Relaxed structures: Pm-3m TiIr3(110) on F-43m GaP(110)

1 cell of TiIr3(110) on 1 of GaP(110), with [001] along [1-10]; the film is strained by +0.1% and +0.1% in the plane and +0.1% along its normal. The learned potential PET-MAD placed the film on the substrate, for up to three pairs of terminations. DFT then relaxed up to 6 Å on each side of the interface, with the rest of the substrate held and the rest of the film rigid, and the same atoms of each slab alone.

The interface (10 Ga, 15 Ir, 10 P and 5 Ti atoms), relaxed in r2SCAN+rVV10:
40
Lattice="3.8427 0 0 0 5.4344 0 0 0 44.8" pbc="T T F"
P 3.837 1.202 6.734
Ga 1.916 2.338 7.334
Ga 3.842 0.001 8.783
P 1.919 4.078 8.869
P 3.842 1.336 10.761
Ga 1.922 2.704 10.798
Ga 0 0 12.697
P 1.921 4.076 12.697
P 0 1.359 14.618
Ga 1.921 2.717 14.618
Ga 0 0 16.539
P 1.921 4.076 16.539
P 0 1.359 18.461
Ga 1.921 2.717 18.461
P 1.921 4.105 20.347
Ga 0 0.007 20.404
Ga 1.921 2.673 22.165
P 0 1.331 22.353
P 1.923 3.651 24.325
Ga 3.842 0.871 24.75
Ir 1.921 2.27 26.023
Ir 1.92 5.068 25.99
Ir 3.841 0.963 27.403
Ti 3.842 3.67 27.428
Ir 1.92 2.328 28.741
Ir 1.92 5.024 28.729
Ti 3.842 0.961 30.092
Ir 3.841 3.681 30.102
Ir 1.92 2.327 31.442
Ir 1.92 5.042 31.445
Ir 3.841 0.967 32.803
Ti 3.841 3.684 32.804
Ir 1.921 2.328 34.161
Ir 1.921 5.04 34.16
Ti 3.84 0.969 35.499
Ir 3.842 3.684 35.526
Ir 1.92 2.322 36.92
Ir 1.922 5.043 36.922
Ti 0.001 3.686 38.05
Ir 0.001 0.964 38.099

The strained slab of Pm-3m TiIr3(110) alone (15 Ir and 5 Ti atoms), relaxed in r2SCAN+rVV10:
20
Lattice="3.8427 0 0 0 5.4344 0 0 0 25.6" pbc="T T F"
Ir 1.917 2.367 6.816
Ir 1.916 4.985 6.817
Ir 3.838 0.959 8.077
Ti 3.838 3.676 8.091
Ir 1.916 2.31 9.418
Ir 1.917 5.042 9.419
Ti 3.838 0.958 10.806
Ir 3.838 3.676 10.791
Ir 1.916 2.318 12.128
Ir 1.917 5.033 12.131
Ir 3.838 0.958 13.489
Ti 3.838 3.675 13.489
Ir 1.917 2.319 14.847
Ir 1.917 5.031 14.845
Ti 3.836 0.96 16.185
Ir 3.838 3.675 16.212
Ir 1.917 2.313 17.606
Ir 1.919 5.034 17.608
Ti 3.84 3.677 18.736
Ir 3.84 0.956 18.785

The interface (10 Ga, 15 Ir, 10 P and 5 Ti atoms), relaxed in r2SCAN+rVV10:
40
Lattice="3.8427 0 0 0 5.4344 0 0 0 44.8" pbc="T T F"
P 3.837 1.202 6.698
Ga 1.916 2.338 7.298
Ga 3.842 0.001 8.748
P 1.919 4.078 8.834
P 3.842 1.336 10.725
Ga 1.922 2.704 10.762
Ga 0 0 12.661
P 1.921 4.076 12.661
P 0 1.359 14.582
Ga 1.921 2.717 14.582
Ga 0 0 16.504
P 1.921 4.076 16.504
P 0 1.359 18.425
Ga 1.921 2.717 18.425
P 1.921 4.089 20.324
Ga 0 0.007 20.366
Ga 1.921 2.685 22.187
P 3.842 1.346 22.311
P 1.928 3.986 24.138
Ga 0.002 0.132 24.352
Ir 1.92 5.369 26.032
Ti 1.92 2.549 26.204
Ir 3.84 1.243 27.38
Ir 3.841 3.985 27.378
Ir 1.92 2.602 28.748
Ti 1.919 5.326 28.793
Ir 3.841 1.224 30.094
Ir 3.841 3.96 30.094
Ti 1.919 2.584 31.459
Ir 1.919 5.302 31.459
Ir 3.841 1.225 32.82
Ir 3.841 3.945 32.817
Ir 1.921 2.586 34.163
Ti 1.92 5.305 34.184
Ir 3.84 1.232 35.525
Ir 0 3.939 35.526
Ti 1.924 2.592 36.889
Ir 1.922 5.306 36.903
Ir 0.002 1.271 38.13
Ir 3.841 3.908 38.132

The strained slab of Pm-3m TiIr3(110) alone (15 Ir and 5 Ti atoms), relaxed in r2SCAN+rVV10:
20
Lattice="3.8427 0 0 0 5.4344 0 0 0 25.6" pbc="T T F"
Ir 1.916 5.313 6.843
Ti 1.916 2.597 6.867
Ir 3.838 1.226 7.992
Ir 3.837 3.965 7.992
Ir 1.916 2.595 9.376
Ti 1.916 5.314 9.44
Ir 3.837 1.235 10.751
Ir 3.837 3.956 10.751
Ti 1.916 2.595 12.112
Ir 1.916 5.313 12.111
Ir 3.838 1.236 13.473
Ir 3.837 3.956 13.47
Ir 1.918 2.597 14.815
Ti 1.916 5.317 14.837
Ir 3.836 1.243 16.177
Ir 3.839 3.95 16.179
Ti 1.92 2.603 17.542
Ir 1.918 5.317 17.556
Ir 3.841 1.282 18.782
Ir 3.838 3.919 18.784
